Relaxed structures from a DFT study of an O vacancy in amorphous In-Ga-Zn oxide (In:Ga:Zn = 10:1:1)

They can include metastable forms and reference structures, such as a clean host or a free molecule. Learned potentials proposed many of the starting structures, and made any amorphous part.

A periodic cell (Ga6In60O104Zn6, charge +2), relaxed in r2SCAN:
176
Lattice="13.3438 0 0 0 13.3438 0 0 0 13.3438" pbc="T T T"
O 3.28 1.559 0.109
O 4.178 5.68 0.11
In 8.336 7.046 0.176
O 5.967 0.86 0.254
In 11.893 1.516 0.299
O 0.399 2.596 0.345
O 6.496 9.259 0.419
In 3.213 3.693 0.493
O 6.899 5.555 0.499
O 9.303 9.027 0.481
Ga 11.173 9.323 0.454
O 8.103 12.13 0.648
O 4.131 11.913 0.735
O 1.215 10.695 0.811
O 11.469 11.141 0.863
O 12.856 5.133 1.079
Ga 1.789 8.956 1.227
O 10.676 2.919 1.278
In 6.778 2.672 1.368
O 3.588 8.961 1.588
O 4.997 3.61 1.665
In 11.152 6.091 1.712
O 11.767 8.133 1.686
In 5.184 10.319 1.661
In 9.956 12.509 1.681
In 5.314 5.686 1.934
In 4.779 0.187 1.982
Zn 0.269 3.597 1.959
O 11.979 0.196 2.133
In 13.236 11.755 2.078
O 9.069 6.906 2.231
O 2.182 4.178 2.299
In 9.236 8.914 2.793
O 1.351 8.167 2.864
O 9.133 0.573 2.998
O 6.313 1.317 3.012
O 9.347 10.975 3.028
O 5.923 11.922 2.951
O 3.222 0.974 3.076
In 9.782 2.574 3.082
O 7.891 3.557 3.101
O 3.843 6.389 3.256
O 10.513 4.792 3.353
In 1.725 6.025 3.408
O 6.599 6.158 3.542
O 12.548 10.428 3.547
O 5.467 9.098 3.599
O 0.238 2.755 3.693
In 12.735 8.322 3.733
In 3.32 8.752 3.728
In 8.578 5.514 3.822
O 13.024 6.149 3.822
O 0.737 12.719 3.815
O 3.303 10.877 3.898
In 7.538 13.019 3.941
In 2.527 2.827 3.955
In 12.502 0.843 4.18
O 10.705 8.389 4.277
Ga 6.47 7.788 4.397
Zn 10.671 10.839 4.409
In 12.237 4.272 4.486
In 2.768 12.887 4.515
In 6.413 2.777 4.566
O 8.062 8.648 4.602
O 11.042 2.393 4.742
O 4.49 3.542 4.799
In 5.299 10.928 4.785
O 2.049 4.742 5.214
O 2.723 7.435 5.25
O 11.553 12.416 5.171
In 4.077 5.715 5.315
In 0.09 11.268 5.399
O 7.134 11.683 5.569
O 7.262 1.111 5.67
O 2.598 1.617 5.697
Ga 9.541 8.211 5.732
O 0.25 9.118 5.693
O 8.907 6.28 5.785
O 4.474 12.609 5.839
O 5.729 7.095 5.947
O 7.489 3.88 6.022
O 9.88 10.226 6.143
O 12.999 1.1 6.251
O 4.42 9.77 6.334
O 1.793 12.185 6.333
O 12.354 4.46 6.54
Zn 0.882 5.171 6.781
In 3.852 2.903 6.864
In 1.915 8.289 6.904
In 11.5 2.246 6.999
In 6.95 5.65 6.997
In 5.968 0.015 7.077
In 8.405 2.244 7.131
O 9.942 0.749 7.245
In 1.378 0.78 7.216
O 4.661 4.852 7.187
O 10.567 7.716 7.201
In 8.106 10.687 7.183
In 10.804 12.209 7.162
In 10.432 5.596 7.355
In 12.282 8.791 7.373
O 12.521 11.018 7.409
In 3.435 11.272 7.42
O 0.303 7.082 7.552
O 5.478 1.96 7.726
In 5.377 8.54 7.712
O 10.056 3.533 7.796
O 7.484 8.857 7.896
O 1.896 9.989 8.224
O 3.446 7.729 8.254
O 2.561 2.121 8.412
O 7.051 12.095 8.384
O 1.92 5.072 8.503
O 8.485 5.692 8.546
O 4.365 12.723 8.617
O 6.049 6.726 8.708
O 9.678 11.181 8.701
O 12.218 1.901 9.024
In 4.011 5.879 8.981
O 7.785 2.624 9.072
O 1.248 12.982 9.052
O 11.517 5.626 9.151
O 4.658 10.038 9.182
In 0.31 11.035 9.264
In 0.228 6.149 9.487
O 12.475 9.151 9.478
In 7.851 7.537 9.558
In 5.747 2.799 9.666
Ga 8.314 4.255 9.728
In 3.102 0.508 9.831
In 11.463 3.606 9.896
Zn 8.573 12.174 9.929
In 2.928 9.092 9.964
In 2.102 3.532 10.066
O 4.121 4.154 10.128
In 5.674 11.714 10.068
In 10.575 9.789 10.155
O 12.092 12.155 10.217
In 13.157 0.657 10.36
O 0.139 4.174 10.387
O 9.664 7.957 10.432
O 1.666 7.429 10.491
O 4.704 1.51 10.814
O 6.788 4.295 10.777
O 9.719 4.486 10.846
Zn 10.719 6.407 10.941
O 1.637 1.626 10.956
O 4.449 6.954 11.03
O 1.362 10.352 11.038
O 7.256 13.057 10.969
O 6.799 10.209 11.08
O 3.845 12.51 11.444
O 12.588 6.54 11.505
O 9.597 11.143 11.462
In 0.144 8.525 11.569
O 7.189 7.281 11.657
In 5.585 8.715 11.889
O 11.581 3.019 12.007
In 5.804 5.575 11.985
O 3.66 9.378 11.984
O 11.791 9.595 12.094
In 11.485 11.969 12.207
O 2.034 4.592 12.27
In 2.716 6.649 12.254
Ga 4.569 0.662 12.416
O 13.146 0.104 12.495
In 13.213 4.526 12.474
In 2.726 11.127 12.644
In 8.027 0.443 12.732
In 8.038 10.469 12.783
Zn 1.473 1.239 12.875
In 9.768 3.769 12.88
O 10.267 0.222 13.048
O 8.146 2.496 13.186
O 10.056 5.849 13.184
O 1.318 7.849 13.222

A periodic cell (Ga6In60O104Zn6, charge +2), relaxed in HSE06:
176
Lattice="13.3438 0 0 0 13.3438 0 0 0 13.3438" pbc="T T T"
O 3.268 1.647 0.052
O 4.186 5.718 0.11
In 8.328 7.114 0.142
O 5.931 0.854 0.252
In 11.872 1.535 0.289
O 0.361 2.608 0.336
O 6.486 9.277 0.336
In 3.237 3.751 0.482
O 6.881 5.686 0.472
O 9.316 9.034 0.474
Ga 11.185 9.336 0.454
O 8.113 12.18 0.664
O 1.222 10.691 0.826
O 11.486 11.154 0.845
O 4.124 11.86 0.793
O 12.822 5.137 1.071
Ga 1.786 8.948 1.239
O 10.63 2.904 1.269
In 6.754 2.645 1.379
O 5.03 3.664 1.634
In 5.224 10.27 1.635
In 11.124 6.092 1.677
O 11.716 8.142 1.714
O 3.569 8.999 1.657
In 9.964 12.523 1.689
Zn 0.277 3.609 1.944
In 5.317 5.731 1.925
In 4.794 0.141 1.98
O 11.973 0.192 2.131
In 13.226 11.744 2.081
O 9.077 6.91 2.211
O 2.191 4.175 2.291
In 9.305 8.882 2.802
O 1.35 8.144 2.873
O 9.122 0.556 3.024
O 6.298 1.314 3.014
O 9.419 10.929 2.981
O 5.914 11.899 2.969
O 3.242 0.964 3.054
In 9.765 2.562 3.075
O 7.885 3.551 3.11
O 10.509 4.801 3.328
O 3.836 6.382 3.274
In 1.728 6.009 3.395
O 6.613 6.189 3.514
O 5.457 9.11 3.636
O 12.58 10.409 3.551
O 0.233 2.774 3.682
In 12.746 8.302 3.749
In 3.308 8.752 3.744
In 8.579 5.524 3.791
O 13.044 6.143 3.834
O 0.725 12.724 3.793
In 2.533 2.835 3.939
In 7.512 13.048 3.959
O 3.245 10.831 4.134
In 12.502 0.85 4.167
O 10.734 8.406 4.319
Ga 6.477 7.794 4.41
Zn 10.673 10.832 4.421
In 12.217 4.271 4.465
In 2.744 12.91 4.488
In 6.404 2.787 4.563
O 8.086 8.626 4.587
O 11.037 2.386 4.707
O 4.484 3.529 4.793
In 5.306 10.935 4.806
O 2.053 4.778 5.198
O 11.572 12.405 5.186
In 4.065 5.726 5.33
O 2.793 7.498 5.311
In 0.078 11.252 5.389
O 7.135 11.713 5.577
O 7.239 1.128 5.676
O 2.574 1.637 5.67
Ga 9.539 8.187 5.736
O 0.249 9.111 5.721
O 8.916 6.254 5.764
O 4.453 12.66 5.824
O 7.442 3.864 6.042
O 5.745 7.081 5.95
O 12.994 1.166 6.222
O 9.85 10.248 6.159
O 1.733 12.242 6.297
O 12.327 4.49 6.504
O 4.656 9.916 6.534
In 3.86 2.878 6.847
Zn 0.858 5.172 6.762
In 1.896 8.267 6.946
In 11.461 2.214 6.994
In 6.969 5.647 6.979
In 8.394 2.241 7.127
In 5.973 13.328 7.064
O 9.925 0.717 7.225
In 1.346 0.816 7.193
O 4.614 4.832 7.174
O 10.572 7.692 7.191
In 8.082 10.677 7.201
In 10.779 12.167 7.16
In 10.452 5.569 7.345
In 3.357 11.333 7.274
In 12.267 8.784 7.383
O 12.519 11.005 7.412
O 0.288 7.091 7.583
O 10.039 3.513 7.73
O 5.414 1.877 7.754
In 5.403 8.504 7.803
O 7.513 8.834 7.903
O 1.978 10.009 8.221
O 3.45 7.721 8.261
O 2.556 2.08 8.382
O 7.025 12.08 8.377
O 1.884 5.065 8.492
O 8.505 5.675 8.533
O 6.076 6.668 8.69
O 9.668 11.161 8.723
O 4.315 12.543 8.666
O 12.176 1.891 9.035
O 7.733 2.666 9.034
In 4.009 5.857 8.976
O 1.23 12.977 9.011
O 11.525 5.577 9.147
In 0.329 11.019 9.257
In 0.231 6.124 9.498
In 7.905 7.509 9.518
O 12.48 9.165 9.472
O 4.892 9.721 9.594
In 5.722 2.79 9.661
Ga 8.271 4.265 9.737
In 3.093 0.454 9.808
In 11.466 3.592 9.926
In 2.081 3.5 10.007
In 2.93 9.071 9.992
Zn 8.595 12.14 9.989
O 4.078 4.092 10.054
In 5.711 11.727 10.07
In 10.596 9.791 10.184
O 12.126 12.129 10.231
In 13.155 0.638 10.329
O 0.147 4.149 10.402
O 9.699 7.952 10.402
O 1.655 7.428 10.491
O 4.728 1.423 10.749
O 6.74 4.315 10.779
O 9.694 4.452 10.833
O 1.636 1.603 10.903
Zn 10.726 6.391 10.926
O 7.308 13.155 10.929
O 4.426 6.907 10.981
O 1.392 10.329 11.018
O 6.919 10.386 11.135
O 12.597 6.526 11.489
O 9.649 11.14 11.502
O 3.798 12.52 11.499
O 7.179 7.366 11.579
In 0.157 8.511 11.57
In 5.6 8.844 11.658
O 11.562 3.064 12.026
In 5.825 5.666 11.975
O 3.635 9.287 12.082
O 11.818 9.565 12.103
In 11.498 12 12.212
O 2.031 4.635 12.298
In 2.737 6.684 12.257
Ga 4.536 0.704 12.402
O 13.114 0.151 12.461
In 13.228 4.541 12.478
In 8.028 0.464 12.722
In 2.756 11.083 12.67
Zn 1.457 1.305 12.83
In 8.07 10.501 12.849
In 9.744 3.78 12.879
O 10.264 0.232 13.056
O 8.122 2.506 13.206
O 10.013 5.86 13.162
O 1.314 7.847 13.232

A periodic cell (Ga6In60O104Zn6, charge +2), relaxed in r2SCAN:
176
Lattice="13.3438 0 0 0 13.3438 0 0 0 13.3438" pbc="T T T"
O 5.959 0.894 0.134
In 8.278 7.073 0.144
In 11.843 1.523 0.31
O 3.257 1.614 0.264
O 0.341 2.595 0.338
O 4.089 5.92 0.353
O 6.512 9.148 0.361
O 6.92 5.501 0.505
O 9.312 9.005 0.473
Ga 11.179 9.287 0.462
In 3.373 3.871 0.648
O 4.075 11.789 0.744
O 8.054 12.166 0.684
O 1.191 10.659 0.775
O 11.458 11.109 0.86
In 6.626 2.944 1.161
O 12.89 5.157 1.163
Ga 1.74 8.928 1.232
O 10.651 2.954 1.268
In 11.086 6.064 1.645
In 5.222 10.248 1.596
O 11.726 8.1 1.728
O 3.518 9.031 1.686
In 9.946 12.48 1.702
In 4.68 0.216 1.775
Zn 0.28 3.543 1.972
In 5.33 5.893 2.008
O 11.959 0.165 2.12
In 13.225 11.716 2.054
O 5.063 3.809 2.221
O 9.034 6.884 2.202
O 2.157 4.16 2.339
O 6.257 1.349 2.775
In 9.255 8.85 2.818
O 1.306 8.109 2.868
O 5.806 11.915 2.913
O 9.111 0.518 3.004
In 9.684 2.522 3.012
O 7.89 3.6 2.976
O 9.397 10.893 2.986
O 3.233 1.021 3.08
O 10.506 4.832 3.317
In 1.724 6.003 3.308
O 3.816 6.469 3.374
O 6.642 6.285 3.547
O 5.438 9.123 3.622
O 12.579 10.383 3.558
O 0.241 2.723 3.71
In 8.553 5.48 3.83
In 12.711 8.275 3.778
In 3.278 8.714 3.772
O 0.735 12.7 3.76
In 7.379 13.139 3.828
In 2.518 2.861 4.059
In 12.485 0.806 4.16
In 6.226 2.892 4.242
O 13.126 6.149 4.155
O 10.692 8.372 4.334
In 12.133 4.16 4.428
Zn 10.664 10.825 4.412
Ga 6.468 7.849 4.472
O 3.124 10.724 4.461
In 2.725 12.957 4.488
O 10.989 2.314 4.63
O 8.045 8.736 4.654
In 5.322 10.941 4.761
O 4.403 3.542 4.976
O 2.022 4.826 5.182
O 11.591 12.384 5.176
In 4.004 5.71 5.432
O 2.788 7.514 5.402
In 0.099 11.232 5.388
O 7.096 1.21 5.464
O 7.144 11.796 5.58
O 4.468 12.7 5.693
O 2.633 1.635 5.785
O 7.357 3.936 5.793
O 8.867 6.315 5.764
Ga 9.501 8.21 5.778
O 0.224 9.071 5.764
O 5.699 7.091 5.979
O 12.986 1.21 6.226
Zn 0.528 5.622 6.167
O 9.871 10.249 6.167
O 1.675 12.323 6.313
O 12.259 4.564 6.438
O 4.922 10.07 6.64
In 8.277 2.273 6.886
In 6.974 5.622 6.94
In 11.353 2.111 6.982
In 4.037 2.774 7.017
In 1.899 8.302 7.003
In 6.027 13.238 6.955
O 9.804 0.647 7.104
In 3.34 11.335 7.092
In 10.754 12.143 7.146
O 10.562 7.685 7.222
In 8.06 10.672 7.183
In 1.332 0.897 7.259
O 9.94 3.528 7.328
O 4.7 4.79 7.3
In 10.474 5.555 7.282
In 12.246 8.78 7.412
O 12.516 10.995 7.426
O 0.361 6.985 7.601
O 5.731 1.79 7.816
In 5.456 8.473 7.769
O 7.599 8.785 7.862
O 2.018 10.053 8.216
O 3.482 7.71 8.263
O 2.641 2.064 8.518
O 8.536 5.631 8.471
O 7.006 12.04 8.457
O 4.313 12.573 8.487
O 6.149 6.679 8.697
O 9.629 11.178 8.731
O 8.201 2.5 8.986
In 4.175 5.878 9.038
O 1.157 13.006 9.037
O 12.059 1.826 9.054
O 2.32 4.978 9.087
O 11.568 5.514 9.116
In 0.33 11.024 9.263
In 0.361 5.969 9.502
In 7.973 7.461 9.502
O 12.487 9.146 9.486
Ga 8.248 4.219 9.641
O 4.963 9.507 9.647
In 6.418 1.933 9.833
In 3.08 0.297 9.853
In 11.444 3.567 9.959
In 2.923 9.053 9.97
In 5.517 11.548 9.985
Zn 8.484 12.2 9.963
In 10.575 9.84 10.17
In 2.119 3.35 10.294
O 12.093 12.082 10.256
In 13.105 0.627 10.389
O 0.144 4.024 10.418
O 6.561 4.107 10.396
O 9.733 7.955 10.419
O 1.654 7.417 10.492
O 4.513 1.695 10.636
O 7.353 0.208 10.81
O 9.634 4.493 10.804
Zn 10.756 6.372 10.885
O 1.661 1.46 11.05
O 4.472 6.51 11.023
O 1.39 10.272 11.017
O 6.838 10.473 11.215
O 3.806 12.149 11.155
O 12.622 6.435 11.483
In 0.119 8.465 11.547
O 9.562 11.199 11.481
O 7.178 7.215 11.576
In 5.658 8.723 11.674
O 11.551 3.066 12.039
In 5.87 5.292 12.018
O 3.639 9.046 12.079
O 11.774 9.546 12.093
In 11.457 11.973 12.238
O 2.129 4.545 12.279
In 2.773 6.726 12.286
Ga 4.686 1.678 12.43
O 13.086 0.114 12.517
In 13.262 4.527 12.522
In 2.797 10.999 12.6
In 8.011 0.489 12.78
O 5.138 3.45 12.815
In 9.739 3.808 12.86
In 8.067 10.473 12.877
Zn 1.477 1.227 12.981
O 10.226 0.223 13.085
O 8.116 2.569 13.114
O 10.029 5.886 13.127
O 1.243 7.805 13.246

A periodic cell (Ga6In60O104Zn6, charge +2), relaxed in HSE06:
176
Lattice="13.3438 0 0 0 13.3438 0 0 0 13.3438" pbc="T T T"
In 8.296 7.077 0.123
O 5.963 0.919 0.167
In 11.846 1.518 0.317
O 3.263 1.643 0.264
O 0.327 2.588 0.347
O 4.02 5.926 0.402
O 9.297 9.005 0.444
O 6.494 9.238 0.358
Ga 11.167 9.292 0.448
O 6.879 5.593 0.48
In 3.374 3.882 0.652
O 4.071 11.812 0.743
O 8.078 12.19 0.672
O 1.212 10.664 0.787
O 11.47 11.11 0.836
O 12.876 5.152 1.138
In 6.613 2.915 1.194
Ga 1.76 8.927 1.232
O 10.642 2.924 1.274
In 11.094 6.068 1.634
In 5.207 10.283 1.616
O 11.704 8.105 1.722
O 3.528 9.052 1.706
In 9.953 12.48 1.706
In 4.669 0.224 1.79
Zn 0.294 3.554 1.969
In 5.318 5.9 2.003
O 11.961 0.145 2.128
In 13.227 11.703 2.062
O 5.08 3.827 2.216
O 9.047 6.895 2.185
O 2.166 4.154 2.351
O 6.234 1.362 2.812
In 9.28 8.84 2.806
O 1.325 8.101 2.863
O 5.795 11.931 2.933
O 9.082 0.5 3.004
In 9.678 2.494 3.007
O 7.902 3.592 3.013
O 9.45 10.867 2.952
O 3.226 1.007 3.095
O 10.519 4.849 3.301
In 1.744 6 3.312
O 3.825 6.471 3.393
O 6.657 6.295 3.515
O 5.442 9.135 3.645
O 12.617 10.371 3.559
O 0.234 2.737 3.713
In 8.566 5.495 3.792
In 12.731 8.271 3.769
In 3.287 8.716 3.779
O 0.729 12.7 3.764
In 7.354 13.156 3.851
In 2.512 2.86 4.071
O 13.142 6.156 4.123
In 12.493 0.802 4.166
In 6.227 2.905 4.269
O 10.718 8.418 4.331
In 12.115 4.148 4.424
O 3.137 10.732 4.437
Zn 10.676 10.799 4.414
Ga 6.475 7.843 4.458
In 2.721 12.938 4.486
O 10.991 2.295 4.603
O 8.068 8.702 4.625
In 5.311 10.942 4.78
O 4.398 3.535 4.976
O 2.028 4.843 5.175
O 11.602 12.366 5.185
In 3.999 5.71 5.436
O 2.818 7.537 5.419
In 0.095 11.223 5.395
O 7.095 1.209 5.487
O 7.121 11.796 5.597
O 8.88 6.296 5.739
O 4.453 12.692 5.71
O 2.627 1.644 5.794
O 7.318 3.922 5.84
Ga 9.519 8.2 5.755
O 0.229 9.069 5.776
O 5.717 7.078 5.968
Zn 0.518 5.646 6.142
O 12.995 1.23 6.232
O 9.83 10.257 6.171
O 1.672 12.312 6.306
O 12.246 4.617 6.399
O 4.888 10.056 6.649
In 8.297 2.276 6.865
In 6.993 5.633 6.929
In 11.347 2.056 7.011
In 4.026 2.776 7.021
In 1.906 8.302 7.008
In 6.008 13.24 6.963
O 9.814 0.614 7.111
In 3.327 11.333 7.1
In 10.741 12.101 7.14
O 10.587 7.67 7.182
In 8.042 10.677 7.208
In 1.339 0.885 7.252
O 9.965 3.506 7.269
O 4.643 4.789 7.297
In 10.478 5.54 7.265
In 12.261 8.762 7.419
O 12.509 10.979 7.43
O 0.378 6.991 7.612
O 5.68 1.764 7.838
In 5.44 8.458 7.762
O 7.56 8.804 7.887
O 2.02 10.043 8.221
O 3.48 7.71 8.276
O 2.631 2.058 8.523
O 8.542 5.635 8.466
O 6.981 12.049 8.47
O 4.288 12.556 8.492
O 6.142 6.658 8.675
O 9.617 11.168 8.741
O 8.178 2.524 8.933
In 4.155 5.875 9.03
O 1.157 13 9.031
O 12.048 1.821 9.082
O 2.304 4.974 9.103
O 11.58 5.484 9.093
In 0.329 11.011 9.265
In 0.369 5.967 9.502
In 7.948 7.463 9.494
O 12.475 9.148 9.479
Ga 8.262 4.218 9.631
O 4.965 9.481 9.658
In 6.433 1.931 9.823
In 3.085 0.303 9.855
In 11.457 3.562 9.981
In 2.923 9.044 9.981
In 5.478 11.519 9.958
Zn 8.475 12.204 9.978
In 10.574 9.833 10.177
In 2.092 3.347 10.285
O 12.111 12.069 10.27
In 13.113 0.608 10.381
O 0.137 4.029 10.426
O 6.604 4.087 10.427
O 9.726 7.95 10.368
O 1.66 7.412 10.5
O 4.556 1.645 10.656
O 7.442 0.286 10.822
O 9.648 4.468 10.795
Zn 10.775 6.38 10.804
O 1.665 1.458 11.037
O 4.446 6.422 11.025
O 1.393 10.254 11.011
O 3.781 12.125 11.134
O 6.825 10.543 11.222
O 12.625 6.435 11.456
O 9.576 11.186 11.487
O 7.164 7.274 11.56
In 0.128 8.459 11.55
In 5.676 8.786 11.699
In 5.882 5.285 12.004
O 11.554 3.08 12.056
O 3.658 9.053 12.073
O 11.775 9.512 12.086
In 11.45 11.989 12.235
O 2.111 4.527 12.283
In 2.765 6.691 12.279
Ga 4.7 1.701 12.445
O 13.069 0.133 12.495
In 13.256 4.523 12.521
In 2.807 10.992 12.599
In 8.027 0.52 12.796
O 5.142 3.47 12.827
In 9.748 3.801 12.868
In 8.066 10.504 12.878
Zn 1.48 1.259 12.97
O 10.236 0.227 13.095
O 10.011 5.862 13.146
O 8.124 2.586 13.176
O 1.269 7.819 13.233

A periodic cell (Ga6In60O104Zn6, charge +2), relaxed in r2SCAN:
176
Lattice="13.3438 0 0 0 13.3438 0 0 0 13.3438" pbc="T T T"
O 3.106 1.774 0.133
O 0.112 2.765 0.055
In 8.276 7.162 0.137
O 5.833 0.859 0.265
O 7.368 5.225 0.327
O 4.464 6.027 0.287
O 6.553 9.033 0.402
In 3.417 3.925 0.541
O 9.331 9.063 0.543
Ga 11.186 9.372 0.482
O 4.134 11.69 0.771
O 8.002 12.126 0.762
O 10.569 3.04 0.919
O 1.193 10.7 0.855
O 11.471 11.171 0.874
O 12.958 5.28 1.149
In 6.524 2.773 1.276
Ga 1.744 8.983 1.311
In 11.17 6.168 1.613
In 5.242 10.131 1.634
O 3.535 8.918 1.721
In 9.936 12.505 1.679
Zn 0.298 3.555 1.779
O 11.725 8.238 1.803
In 4.76 0.043 1.895
In 13.194 11.825 2.031
O 11.946 0.262 2.097
In 5.28 5.834 2.131
O 4.96 3.784 2.152
O 9.098 6.933 2.219
O 2.147 4.229 2.251
In 9.797 2.525 2.811
In 9.225 8.916 2.817
O 5.885 11.811 2.932
O 9.176 0.54 3.042
O 3.253 0.97 3.019
O 6.276 1.249 2.974
O 1.282 8.219 2.955
O 7.899 3.488 3.057
O 10.529 4.709 3.083
O 9.321 10.967 3.063
In 1.612 6.028 3.358
O 3.741 6.431 3.398
O 6.704 6.274 3.507
O 0.257 2.876 3.578
In 8.596 5.393 3.67
O 5.458 9.058 3.688
O 12.396 10.668 3.733
In 12.704 8.423 3.813
In 3.275 8.74 3.832
O 0.739 12.738 3.753
In 12.67 1.018 3.931
In 2.618 2.881 3.865
O 12.931 6.251 3.88
In 7.506 12.996 3.91
O 3.147 10.819 4.238
In 12.157 4.34 4.36
O 10.693 8.608 4.421
In 6.394 2.711 4.507
Ga 6.471 7.786 4.535
Zn 10.571 10.763 4.518
In 2.742 13.003 4.532
O 11.066 2.402 4.572
O 8.107 8.586 4.749
In 5.26 10.939 4.796
O 4.458 3.463 4.905
O 1.966 4.795 5.16
In 3.933 5.715 5.437
O 2.73 7.505 5.404
In 0.165 11.319 5.45
O 2.316 1.683 5.62
O 9.292 5.996 5.562
O 7.097 11.66 5.567
O 7.294 1.064 5.65
Ga 9.546 7.828 5.66
O 0.219 9.152 5.735
O 4.469 12.714 5.772
O 12.699 0.507 5.997
O 7.457 3.813 6.023
O 5.726 6.967 5.998
O 9.971 10.978 6.25
O 1.749 12.32 6.347
O 12.303 4.394 6.421
O 4.638 9.877 6.532
Zn 0.791 5.141 6.733
In 11.501 2.127 6.757
In 3.82 2.734 6.848
In 1.846 8.257 7.029
In 8.405 2.147 7.126
In 6.717 5.386 7.131
In 6.015 13.249 7.089
In 1.069 0.868 7.236
O 4.557 4.769 7.25
O 10.473 7.719 7.23
In 8.118 10.625 7.164
In 3.361 11.346 7.248
O 10.009 0.698 7.303
In 10.478 5.47 7.346
In 12.2 8.81 7.377
O 12.533 11.063 7.37
O 0.198 7.074 7.573
O 5.506 1.875 7.68
O 10.152 3.383 7.84
In 5.41 8.467 7.812
In 10.824 12.218 7.757
O 7.541 8.75 7.86
O 1.966 10.022 8.234
O 2.567 1.923 8.343
O 3.436 7.662 8.293
O 8.525 5.532 8.447
O 7.048 11.975 8.418
O 12.83 1.983 8.463
O 1.791 5.01 8.453
O 4.379 12.567 8.562
O 6.054 6.624 8.729
O 9.585 10.903 8.876
O 1.156 12.931 9.035
O 7.817 2.479 9.062
O 11.551 5.49 9.146
In 3.969 5.809 9.101
In 0.308 11.015 9.291
In 0.238 6.124 9.512
In 7.918 7.36 9.486
O 12.452 9.171 9.457
In 5.741 2.704 9.625
O 4.919 9.615 9.62
In 11.573 3.432 9.709
Ga 8.429 4.095 9.691
In 1.997 3.365 9.847
In 3.047 0.281 9.855
O 4.005 3.932 9.978
In 2.924 9.09 9.984
O 11.963 12.191 10.044
Zn 8.443 11.881 10.093
In 5.604 11.713 10.17
In 13.072 0.708 10.294
In 10.543 9.612 10.291
O 9.698 7.761 10.419
O 0.147 4.135 10.54
O 6.797 4.342 10.506
O 1.688 7.414 10.517
O 4.765 1.234 10.693
O 1.639 1.549 10.9
O 9.791 4.294 10.928
Zn 10.715 6.225 11.029
O 4.518 6.721 11.019
O 7.242 13.029 10.977
O 11.537 1.9 11.076
O 1.345 10.274 11.05
O 3.697 12.068 11.146
O 6.905 10.293 11.181
O 12.602 6.566 11.484
O 7.196 7.205 11.604
In 0.191 8.509 11.606
In 5.63 8.664 11.595
O 9.631 11.03 11.597
In 5.869 5.346 12.046
O 3.631 9.092 12.128
O 11.829 9.563 12.125
In 11.459 12 12.151
Ga 4.636 1.648 12.437
In 2.928 6.928 12.405
O 13.121 0.026 12.522
In 0.131 4.865 12.53
O 2.198 4.92 12.474
In 2.768 11.025 12.652
In 7.889 0.395 12.77
Zn 1.359 1.367 12.824
O 5.193 3.41 12.763
In 8.012 10.464 12.915
In 9.179 4.077 12.988
O 10.154 0.135 13.072
O 10.097 6.027 13.085
In 11.674 1.603 13.206
O 8.048 2.386 13.291
O 1.263 7.851 13.324
